Relaxed surfaces of Sc35GeN32 (P4mm)

Miller indices refer to the conventional cell with roughly a = 4.5 Å, c = 40.4 Å. A slab's termination, or an adsorbate's site, needn't be the most stable one. Unless it was free, the lattice is the bulk crystal's, which may come from another functional.

A (001) slab (1 Ge, 32 N and 35 Sc atoms), relaxed in r2SCAN with the first 55 atoms held:
68
Lattice="4.4925 0 0 0 4.4925 0 0 0 53.1748" pbc="T T F"
N 2.246 0 11.789
N 0 2.246 11.789
Sc 0 0 11.87
Sc 2.246 2.246 11.981
N 0 0 14.089
N 2.246 2.246 14.079
Sc 2.246 0 14.155
Sc 0 2.246 14.155
N 2.246 0 16.343
N 0 2.246 16.343
Sc 0 0 16.382
Sc 2.246 2.246 16.397
N 0 0 18.602
Sc 2.246 0 18.629
Sc 0 2.246 18.629
N 2.246 2.246 18.598
Sc 0 0 20.87
N 2.246 0 20.855
N 0 2.246 20.855
Sc 2.246 2.246 20.872
N 0 0 23.109
Sc 2.246 0 23.115
Sc 0 2.246 23.115
N 2.246 2.246 23.107
Sc 0 0 25.36
N 2.246 0 25.36
N 0 2.246 25.36
Sc 2.246 2.246 25.36
N 0 0 27.614
Sc 2.246 0 27.605
Sc 0 2.246 27.605
N 2.246 2.246 27.613
Sc 0 0 29.848
N 2.246 0 29.867
N 0 2.246 29.867
Sc 2.246 2.246 29.851
N 0 0 32.123
Sc 2.246 0 32.093
Sc 0 2.246 32.093
N 2.246 2.246 32.119
Sc 0 0 34.326
Sc 2.246 2.246 34.343
N 2.246 0 34.378
N 0 2.246 34.378
N 0 0 36.643
Sc 2.246 0 36.574
Sc 0 2.246 36.574
N 2.246 2.246 36.625
Sc 0 0 38.752
N 2.246 0 38.921
N 0 2.246 38.921
Sc 2.246 2.246 38.87
Sc 2.246 0 41.12
Sc 0 2.246 41.12
N 2.246 2.246 41.122
Sc 0 0 7.428
Ge 2.246 2.246 7.725
N 0 0 9.515
Sc 2.246 0 9.625
Sc 0 2.246 9.625
N 2.246 0 43.367
N 0 2.246 43.367
Sc 2.246 2.246 43.361
Sc 0 0 43.465
N 0 0 45.565
Sc 2.246 0 45.576
Sc 0 2.246 45.576
N 2.246 2.246 45.606

A (100) slab (3 Ge, 96 N and 105 Sc atoms), relaxed in r2SCAN with the first 68 atoms held:
204
Lattice="4.4925 0 0 0 40.4277 0 0 0 26.1313" pbc="T T F"
Sc 0 0 11.943
N 0 2.135 11.943
Sc 2.246 2.185 11.943
N 2.246 4.338 11.943
Sc 0 4.42 11.943
N 0 6.639 11.943
Sc 2.246 6.704 11.943
Sc 0 8.932 11.943
N 2.246 8.892 11.943
N 0 11.152 11.943
Sc 2.246 11.178 11.943
Sc 0 13.419 11.943
N 2.246 13.404 11.943
N 0 15.658 11.943
Sc 2.246 15.664 11.943
Sc 0 17.909 11.943
N 2.246 17.91 11.943
N 0 20.163 11.943
Sc 2.246 20.155 11.943
Sc 0 22.398 11.943
N 2.246 22.416 11.943
Sc 2.246 24.642 11.943
N 0 24.672 11.943
Sc 0 26.875 11.943
N 2.246 26.927 11.943
Sc 2.246 29.124 11.943
N 0 29.192 11.943
Sc 0 31.301 11.943
N 2.246 31.47 11.943
Sc 2.246 33.669 11.943
N 2.246 35.92 11.943
Sc 0 36.004 11.943
Sc 2.246 38.124 11.943
N 0 38.274 11.943
Ge 2.246 0.342 14.189
Sc 0 2.185 14.189
N 0 4.338 14.189
Sc 2.246 4.53 14.189
N 2.246 6.629 14.189
Sc 0 6.704 14.189
N 0 8.892 14.189
Sc 2.246 8.947 14.189
N 2.246 11.148 14.189
Sc 0 11.178 14.189
N 0 13.404 14.189
Sc 2.246 13.421 14.189
Sc 0 15.664 14.189
N 2.246 15.657 14.189
N 0 17.91 14.189
Sc 2.246 17.91 14.189
Sc 0 20.155 14.189
N 2.246 20.162 14.189
N 0 22.416 14.189
Sc 2.246 22.4 14.189
Sc 0 24.642 14.189
N 2.246 24.668 14.189
N 0 26.927 14.189
Sc 2.246 26.893 14.189
Sc 0 29.124 14.189
N 2.246 29.174 14.189
Sc 2.246 31.42 14.189
N 0 31.47 14.189
Sc 0 33.669 14.189
N 2.246 33.671 14.189
N 0 35.92 14.189
Sc 2.246 35.908 14.189
Sc 0 38.124 14.189
N 2.246 38.093 14.189
Sc 0 0.001 7.372
Sc 2.246 2.275 7.396
N 2.246 31.502 7.435
N 2.246 35.947 7.433
N 0 2.123 7.495
N 2.246 4.345 7.493
Sc 0 4.473 7.528
N 0 6.63 7.482
Sc 2.246 6.73 7.495
N 2.246 8.885 7.486
Sc 0 8.952 7.509
N 0 11.145 7.487
Sc 2.246 11.19 7.506
Sc 0 13.426 7.507
N 2.246 13.4 7.49
N 0 15.656 7.491
Sc 2.246 15.666 7.507
Sc 0 17.907 7.507
N 2.246 17.91 7.491
Sc 2.246 20.147 7.507
N 0 20.165 7.491
Sc 0 22.386 7.507
N 2.246 22.419 7.489
Sc 2.246 24.623 7.509
N 0 24.674 7.489
Sc 0 26.851 7.509
N 2.246 26.931 7.482
Sc 2.246 29.084 7.516
N 0 29.185 7.485
Sc 0 31.26 7.486
Sc 2.246 33.661 7.501
Sc 0 36.066 7.508
Sc 2.246 38.137 7.626
N 0 38.269 7.564
N 2.246 33.664 9.645
Ge 2.246 0.357 9.679
Sc 0 2.177 9.684
N 0 4.361 9.67
Sc 2.246 4.533 9.712
N 2.246 6.649 9.677
Sc 0 6.709 9.709
N 0 8.906 9.676
Sc 2.246 8.945 9.702
Sc 0 11.178 9.699
N 2.246 11.159 9.677
N 0 13.41 9.679
Sc 2.246 13.42 9.697
Sc 0 15.663 9.696
N 2.246 15.66 9.679
N 0 17.909 9.679
Sc 2.246 17.908 9.695
Sc 0 20.152 9.696
N 2.246 20.158 9.679
N 0 22.408 9.679
Sc 2.246 22.396 9.697
Sc 0 24.638 9.699
N 2.246 24.658 9.678
N 0 26.91 9.678
Sc 2.246 26.883 9.703
Sc 0 29.121 9.702
N 2.246 29.161 9.669
N 0 31.442 9.658
Sc 2.246 31.417 9.691
Sc 0 33.665 9.679
N 0 35.922 9.671
Sc 2.246 35.892 9.721
Sc 0 38.146 9.739
N 2.246 38.072 9.704
N 0 2.181 16.408
Sc 2.246 2.22 16.377
Sc 0 4.43 16.423
Sc 2.246 6.711 16.422
Sc 0 8.943 16.425
Sc 2.246 11.185 16.431
Sc 0 13.425 16.433
Sc 2.246 15.668 16.435
Sc 0 17.912 16.436
Sc 2.246 20.156 16.437
Sc 0 22.399 16.436
Sc 2.246 24.641 16.435
Sc 0 26.875 16.435
Sc 2.246 29.111 16.427
N 0 29.167 16.446
Sc 0 31.293 16.432
N 2.246 31.429 16.446
Sc 2.246 33.634 16.447
N 2.246 35.866 16.437
Sc 0 35.956 16.414
Sc 0 0.023 16.537
N 2.246 4.4 16.462
N 0 6.667 16.463
N 2.246 8.918 16.454
N 0 11.165 16.454
N 2.246 13.414 16.452
N 0 15.662 16.452
N 2.246 17.911 16.451
N 0 20.16 16.451
N 2.246 22.409 16.45
N 0 24.66 16.45
N 2.246 26.91 16.45
Sc 2.246 38.108 16.495
N 0 38.265 16.5
Ge 2.246 0.595 18.566
Sc 0 2.211 18.622
Sc 2.246 4.58 18.63
N 2.246 6.638 18.646
Sc 0 6.751 18.613
Sc 2.246 8.979 18.621
N 2.246 11.148 18.644
Sc 0 11.203 18.622
N 0 13.402 18.642
Sc 2.246 13.437 18.624
Sc 0 15.675 18.625
N 2.246 15.655 18.641
N 0 17.908 18.64
Sc 2.246 17.915 18.625
Sc 0 20.155 18.625
N 2.246 20.161 18.64
N 0 22.414 18.639
Sc 2.246 22.397 18.625
Sc 0 24.635 18.626
N 2.246 24.664 18.642
N 0 26.92 18.637
Sc 2.246 26.879 18.624
Sc 0 29.107 18.637
N 2.246 29.155 18.641
N 0 31.429 18.617
Sc 2.246 31.365 18.596
N 2.246 33.592 18.629
N 0 35.826 18.616
Sc 2.246 35.821 18.597
N 2.246 37.887 18.606
N 0 4.326 18.696
N 0 8.892 18.651
Sc 0 37.965 18.689
Sc 0 33.59 18.783

A (101) slab (3 Ge, 96 N and 105 Sc atoms), relaxed in r2SCAN with the first 93 atoms held:
204
Lattice="4.4925 0 0 0 40.6766 0 0 0 29.7435" pbc="T T F"
N 0 19.544 11.872
Sc 2.246 19.535 11.871
Ge 2.246 40.272 11.915
Sc 0 1.427 12.119
Sc 0 21.764 12.118
N 2.246 21.783 12.121
N 0 3.567 12.356
Sc 2.246 3.758 12.378
N 0 24.025 12.37
Sc 2.246 23.995 12.366
N 2.246 5.844 12.609
Sc 0 5.919 12.618
Sc 0 26.215 12.613
N 2.246 26.266 12.619
N 0 8.094 12.859
Sc 2.246 8.148 12.865
Sc 2.246 28.449 12.861
N 0 28.517 12.869
N 2.246 10.335 13.109
Sc 0 10.366 13.112
Sc 0 30.614 13.102
N 2.246 30.781 13.12
N 0 12.578 13.358
Sc 2.246 12.595 13.36
Sc 2.246 32.967 13.363
Sc 0 14.824 13.607
N 2.246 14.817 13.606
N 2.246 35.204 13.612
Sc 0 35.287 13.621
N 0 17.056 13.855
Sc 2.246 17.056 13.855
Sc 2.246 37.395 13.855
N 0 37.544 13.872
Sc 0 19.287 14.103
N 2.246 19.295 14.104
Sc 0 39.684 14.11
N 0 1.13 14.346
Sc 2.246 1.179 14.351
N 0 21.535 14.353
Sc 2.246 21.519 14.351
N 2.246 3.319 14.589
Sc 0 3.401 14.598
Sc 0 23.747 14.599
N 2.246 23.773 14.602
N 0 5.606 14.843
Sc 2.246 25.984 14.847
Sc 2.246 5.671 14.85
N 0 26.018 14.851
N 2.246 7.845 15.092
Sc 0 7.885 15.096
Sc 0 28.201 15.094
N 2.246 28.252 15.099
N 0 10.091 15.341
Sc 2.246 10.117 15.344
Sc 2.246 30.483 15.347
N 0 30.533 15.353
Sc 0 12.345 15.592
N 2.246 12.33 15.59
Sc 0 32.719 15.596
N 2.246 32.721 15.596
N 0 14.57 15.839
Sc 2.246 14.576 15.84
Sc 2.246 34.944 15.843
N 0 34.956 15.845
Sc 0 16.807 16.088
N 2.246 16.808 16.088
Sc 0 37.147 16.088
N 2.246 37.116 16.085
N 0 19.047 16.337
Sc 2.246 19.039 16.336
Ge 2.246 39.776 16.38
Sc 0 0.931 16.584
Sc 0 21.268 16.584
N 2.246 21.287 16.586
N 0 3.071 16.821
Sc 2.246 3.262 16.843
N 0 23.529 16.835
Sc 2.246 23.499 16.831
N 2.246 5.348 17.074
Sc 0 5.423 17.083
Sc 0 25.719 17.078
N 2.246 25.77 17.084
N 0 7.597 17.324
Sc 2.246 7.652 17.33
N 0 28.021 17.334
Sc 2.246 27.953 17.326
N 2.246 9.839 17.574
Sc 0 9.869 17.577
Sc 0 30.117 17.567
N 2.246 30.285 17.586
N 0 12.082 17.823
Sc 2.246 12.099 17.825
Sc 2.246 32.471 17.828
Ge 2.246 0.327 7.622
Sc 0 1.986 7.708
N 0 4.069 7.857
Sc 2.246 4.334 7.965
N 2.246 6.359 8.176
Sc 0 6.474 8.228
N 0 8.595 8.423
Sc 2.246 8.682 8.465
N 2.246 10.834 8.68
Sc 0 10.888 8.71
N 0 13.073 8.931
Sc 2.246 13.106 8.954
N 2.246 36.07 9.148
Sc 0 15.328 9.201
N 2.246 15.312 9.183
Sc 0 36.058 9.161
Sc 0 40.22 9.311
N 0 17.553 9.434
Sc 2.246 17.552 9.449
N 0 38.132 9.542
Sc 2.246 38.038 9.591
Sc 0 19.778 9.7
N 2.246 19.792 9.687
N 0 1.676 9.901
N 0 22.031 9.937
Sc 2.246 22.007 9.95
Sc 2.246 1.697 9.969
Sc 0 3.908 10.149
N 2.246 3.882 10.087
Sc 0 24.234 10.196
N 2.246 24.27 10.183
N 0 6.137 10.35
Sc 2.246 6.179 10.404
N 0 26.513 10.435
Sc 2.246 26.466 10.447
Sc 0 8.397 10.646
N 2.246 8.373 10.609
Sc 0 28.683 10.676
N 2.246 28.74 10.677
N 0 10.607 10.859
Sc 2.246 10.624 10.887
N 0 30.997 10.945
Sc 2.246 30.933 10.975
Sc 0 12.85 11.131
N 2.246 12.84 11.109
Sc 0 33.113 11.057
N 2.246 33.15 11.197
N 0 35.445 11.215
Sc 2.246 35.386 11.255
N 0 15.075 11.358
Sc 2.246 15.078 11.376
Sc 0 17.306 11.625
N 2.246 17.309 11.608
N 2.246 37.635 11.659
Sc 0 37.695 11.683
Sc 0 34.764 18.041
Sc 0 14.326 18.069
N 2.246 14.317 18.087
N 2.246 34.665 18.08
N 0 16.551 18.335
Sc 2.246 16.554 18.32
Sc 2.246 36.962 18.348
N 0 37.069 18.375
Sc 0 39.284 18.45
Sc 0 18.782 18.566
N 2.246 18.785 18.583
N 0 0.659 18.782
N 0 21.017 18.83
Sc 2.246 21.008 18.81
Sc 2.246 0.795 18.874
N 2.246 2.852 19.019
Sc 0 2.97 18.986
Sc 0 23.231 19.053
N 2.246 23.249 19.078
N 0 5.108 19.273
Sc 2.246 5.204 19.268
N 0 25.481 19.324
Sc 2.246 25.454 19.291
N 2.246 7.345 19.517
Sc 0 7.413 19.497
Sc 0 27.676 19.534
N 2.246 27.722 19.584
Sc 2.246 9.638 19.748
N 0 9.588 19.762
Sc 2.246 29.948 19.789
N 0 29.974 19.867
N 2.246 11.827 20.009
Sc 0 11.861 19.995
Sc 2.246 14.086 20.247
Sc 0 32.273 20.227
N 0 34.452 20.211
Sc 2.246 34.485 20.201
N 0 14.066 20.26
N 2.246 32.204 20.313
Sc 0 16.309 20.495
N 2.246 16.306 20.51
Sc 0 36.525 20.491
N 2.246 36.517 20.487
Sc 2.246 18.532 20.742
N 0 18.543 20.759
Sc 0 20.752 20.987
N 2.246 20.778 21.008
Sc 2.246 22.966 21.23
N 0 23.009 21.256
Sc 0 25.167 21.471
N 2.246 25.235 21.507
Sc 2.246 27.353 21.708
N 0 27.443 21.755
Sc 0 29.483 21.967
N 2.246 29.677 22.079
Sc 2.246 31.641 22.329

A (201) slab (5 Ge, 160 N and 175 Sc atoms), relaxed in r2SCAN with the first 128 atoms held:
340
Lattice="4.4925 0 0 0 80.9802 0 0 0 26.2363" pbc="T T F"
N 0 19.883 11.061
Sc 2.246 19.874 11.061
Sc 0 60.364 11.061
N 2.246 60.372 11.061
Sc 0 22.114 11.185
N 2.246 22.132 11.186
N 0 62.622 11.186
Sc 2.246 62.607 11.186
N 0 24.385 11.312
Sc 2.246 24.355 11.31
Sc 0 64.845 11.31
N 2.246 64.871 11.311
Sc 0 26.585 11.434
N 2.246 26.637 11.437
N 0 67.127 11.437
Sc 2.246 67.092 11.435
Sc 2.246 28.829 11.559
N 0 28.898 11.562
Sc 0 69.32 11.559
N 2.246 69.37 11.561
Sc 0 31.004 11.679
N 2.246 31.172 11.689
Sc 2.246 71.612 11.686
N 0 71.663 11.689
Sc 2.246 33.368 11.811
Sc 0 73.858 11.811
N 2.246 73.86 11.811
N 2.246 35.616 11.936
Sc 0 35.699 11.94
N 0 76.106 11.936
Sc 2.246 76.093 11.935
Sc 2.246 37.816 12.058
N 0 37.966 12.066
Sc 0 78.306 12.058
N 2.246 78.275 12.056
Sc 0 40.116 12.186
Ge 2.246 80.948 12.205
Sc 0 1.808 12.307
N 0 42.248 12.304
Sc 2.246 42.298 12.307
N 0 3.958 12.426
Sc 2.246 4.149 12.437
N 2.246 44.448 12.426
Sc 0 44.529 12.431
N 2.246 6.245 12.553
Sc 0 6.32 12.558
N 0 46.745 12.554
Sc 2.246 46.81 12.558
N 0 8.505 12.679
Sc 2.246 8.559 12.682
Sc 0 49.034 12.681
N 2.246 48.995 12.679
Sc 0 10.787 12.806
N 2.246 10.757 12.804
N 0 51.251 12.804
Sc 2.246 51.277 12.806
N 0 13.01 12.929
Sc 2.246 13.027 12.93
Sc 0 53.515 12.93
N 2.246 53.5 12.929
Sc 0 15.266 13.055
N 2.246 15.259 13.054
N 0 55.75 13.054
Sc 2.246 55.756 13.055
N 0 17.509 13.179
Sc 2.246 17.508 13.179
Sc 0 57.998 13.179
N 2.246 57.999 13.179
Sc 0 19.75 13.304
N 2.246 19.757 13.304
N 0 60.248 13.304
Sc 2.246 60.24 13.304
N 0 22.008 13.429
Sc 2.246 21.992 13.428
Sc 0 62.479 13.428
N 2.246 62.498 13.429
Sc 0 24.231 13.553
N 2.246 24.256 13.554
Sc 2.246 64.721 13.553
N 0 64.75 13.554
N 0 26.512 13.68
Sc 2.246 26.477 13.678
Sc 0 66.95 13.677
N 2.246 67.002 13.68
Sc 0 28.705 13.801
N 2.246 28.756 13.804
Sc 2.246 69.195 13.801
N 0 69.263 13.805
N 0 31.048 13.932
Sc 2.246 30.997 13.929
Sc 0 71.369 13.922
N 2.246 71.538 13.932
Sc 0 33.243 14.054
N 2.246 33.246 14.054
Sc 2.246 73.734 14.054
N 0 35.491 14.178
Sc 2.246 35.478 14.178
N 2.246 75.981 14.178
Sc 0 76.065 14.183
Sc 0 37.692 14.301
N 2.246 37.661 14.299
Sc 2.246 78.182 14.301
N 0 78.332 14.309
Ge 2.246 40.333 14.447
Sc 0 80.481 14.428
N 0 1.633 14.547
Sc 2.246 1.683 14.55
Sc 0 42.173 14.55
N 2.246 3.833 14.669
Sc 0 3.915 14.674
N 0 44.323 14.669
Sc 2.246 44.515 14.68
N 0 6.13 14.797
Sc 2.246 6.195 14.8
N 2.246 46.61 14.796
Sc 0 46.686 14.8
Sc 0 8.42 14.924
N 2.246 8.38 14.922
N 0 48.87 14.922
Sc 2.246 48.925 14.925
N 0 10.636 15.047
Sc 2.246 10.663 15.049
N 2.246 51.122 15.047
Sc 0 51.153 15.049
Sc 0 12.9 15.173
N 2.246 12.885 15.172
N 0 53.375 15.172
Sc 2.246 53.392 15.173
Sc 0 36.252 7.442
N 2.246 36.253 7.428
Sc 0 40.465 7.58
N 0 38.34 7.743
Sc 2.246 38.254 7.81
Sc 2.246 42.686 7.759
Ge 2.246 0.379 7.911
Sc 0 2.069 7.898
N 0 4.173 7.913
N 0 42.551 7.857
Sc 2.246 4.455 8.006
N 2.246 44.74 7.987
Sc 0 44.85 8.031
N 2.246 6.495 8.101
Sc 0 6.615 8.147
N 0 47.011 8.104
Sc 2.246 47.094 8.121
N 0 8.75 8.223
N 2.246 49.251 8.233
Sc 2.246 8.837 8.261
Sc 0 49.306 8.258
N 2.246 11.004 8.357
Sc 0 11.057 8.383
N 0 51.504 8.359
Sc 2.246 51.538 8.379
N 0 13.257 8.484
Sc 2.246 13.287 8.505
Sc 0 53.77 8.504
N 2.246 53.753 8.487
Sc 0 15.521 8.629
N 2.246 15.508 8.612
N 0 56.003 8.613
Sc 2.246 56.006 8.628
N 0 17.76 8.74
N 2.246 58.254 8.74
Sc 2.246 17.758 8.754
Sc 0 58.244 8.754
Sc 0 19.996 8.881
N 2.246 20.01 8.867
N 0 60.504 8.867
Sc 2.246 60.482 8.882
Sc 2.246 22.237 9.007
N 0 22.259 8.994
Sc 0 62.72 9.007
N 2.246 62.754 8.991
Sc 0 24.475 9.129
N 2.246 24.506 9.117
N 0 65.007 9.115
Sc 2.246 64.958 9.133
N 0 26.76 9.245
N 2.246 67.261 9.232
Sc 2.246 26.719 9.257
Sc 0 67.186 9.255
Sc 0 28.945 9.364
N 2.246 28.993 9.363
Sc 2.246 69.419 9.392
N 0 69.514 9.364
N 2.246 71.817 9.448
Sc 2.246 31.208 9.537
N 0 31.264 9.505
Sc 0 33.39 9.497
N 0 35.72 9.53
Sc 0 71.591 9.494
N 2.246 33.426 9.636
Sc 2.246 35.668 9.565
Sc 2.246 73.965 9.644
Sc 0 80.663 9.633
N 2.246 76.25 9.686
Sc 0 76.343 9.75
N 2.246 37.917 9.879
Sc 0 37.978 9.885
Ge 2.246 40.653 9.95
Sc 2.246 78.409 9.941
N 0 78.538 9.896
N 0 1.9 10.087
Sc 2.246 1.927 10.149
N 2.246 4.131 10.148
Sc 0 42.434 10.055
Sc 0 4.155 10.2
N 0 44.613 10.165
Sc 2.246 44.777 10.214
N 0 6.403 10.283
Sc 2.246 6.445 10.331
Sc 0 46.946 10.328
N 2.246 46.892 10.299
Sc 0 8.677 10.449
N 2.246 8.653 10.42
N 0 49.143 10.422
Sc 2.246 49.176 10.445
N 0 10.9 10.545
N 2.246 51.39 10.547
Sc 2.246 10.916 10.569
Sc 0 51.404 10.566
N 2.246 13.146 10.672
Sc 0 13.153 10.69
N 0 53.636 10.673
Sc 2.246 53.642 10.688
N 0 15.391 10.799
Sc 2.246 15.393 10.813
Sc 0 55.881 10.811
N 2.246 55.881 10.8
Sc 0 17.633 10.938
N 2.246 17.636 10.924
N 0 58.126 10.924
Sc 2.246 58.123 10.938
N 0 15.135 15.31
Sc 2.246 15.141 15.295
Sc 0 55.629 15.295
N 2.246 55.622 15.309
Sc 0 17.383 15.423
N 2.246 17.381 15.434
N 0 57.867 15.433
Sc 2.246 57.869 15.422
Sc 2.246 19.625 15.548
Sc 0 60.108 15.545
N 0 19.627 15.561
N 2.246 60.11 15.559
Sc 0 21.865 15.673
N 2.246 21.874 15.686
Sc 2.246 62.345 15.666
N 0 62.352 15.682
N 0 24.121 15.81
Sc 2.246 24.105 15.797
Sc 0 64.578 15.785
N 2.246 64.594 15.807
Sc 0 26.335 15.92
N 2.246 26.367 15.935
N 0 66.836 15.929
Sc 2.246 66.812 15.9
Sc 2.246 28.57 16.037
Sc 0 69.044 16.02
N 0 28.62 16.056
N 2.246 69.088 16.064
Sc 2.246 71.329 16.148
Sc 0 30.747 16.161
N 2.246 30.88 16.182
N 0 71.352 16.221
Sc 2.246 33.083 16.299
Sc 2.246 75.901 16.334
N 2.246 35.313 16.421
Sc 0 35.399 16.386
N 0 75.876 16.356
N 2.246 77.93 16.429
N 2.246 73.614 16.541
Sc 0 73.698 16.457
Sc 0 78.035 16.509
Sc 2.246 37.586 16.609
N 0 37.709 16.615
Sc 0 39.94 16.572
Ge 2.246 80.856 16.614
Sc 0 1.536 16.739
N 0 42.014 16.76
Sc 2.246 42.158 16.839
Sc 0 44.338 16.835
N 0 3.675 16.924
Sc 2.246 3.918 16.865
N 2.246 44.225 16.875
N 2.246 5.987 16.994
Sc 0 6.092 16.969
N 0 46.495 17.004
Sc 2.246 46.584 16.994
N 0 8.241 17.128
Sc 2.246 8.325 17.103
N 2.246 48.742 17.122
Sc 0 48.803 17.102
N 2.246 10.498 17.245
Sc 0 10.552 17.226
N 0 50.995 17.245
Sc 2.246 51.039 17.228
N 0 12.75 17.369
Sc 2.246 12.789 17.352
N 2.246 53.244 17.367
Sc 0 53.273 17.352
Sc 0 15.025 17.48
N 2.246 15.002 17.494
N 0 55.492 17.494
Sc 2.246 55.509 17.48
N 0 17.254 17.621
Sc 2.246 17.263 17.606
Sc 0 57.745 17.605
N 2.246 57.741 17.62
Sc 0 19.502 17.731
N 2.246 19.505 17.746
N 0 59.988 17.745
Sc 2.246 59.98 17.729
Sc 2.246 21.741 17.856
N 0 21.756 17.871
Sc 0 62.21 17.852
N 2.246 62.233 17.871
Sc 0 23.977 17.982
N 2.246 24.003 17.998
Sc 2.246 64.435 17.972
N 0 64.474 17.995
Sc 2.246 26.218 18.105
N 0 26.256 18.119
Sc 0 66.646 18.091
N 2.246 66.712 18.123
Sc 0 28.442 18.241
N 2.246 28.487 18.248
Sc 2.246 68.842 18.205
N 0 68.932 18.249
Sc 2.246 30.697 18.325
Sc 0 70.984 18.343
N 0 30.758 18.353
N 2.246 71.184 18.444
N 2.246 32.923 18.489
Sc 0 32.901 18.632
N 0 35.144 18.582
Sc 2.246 35.142 18.559
Sc 2.246 73.158 18.588
N 2.246 37.233 18.742
Sc 0 37.223 18.763
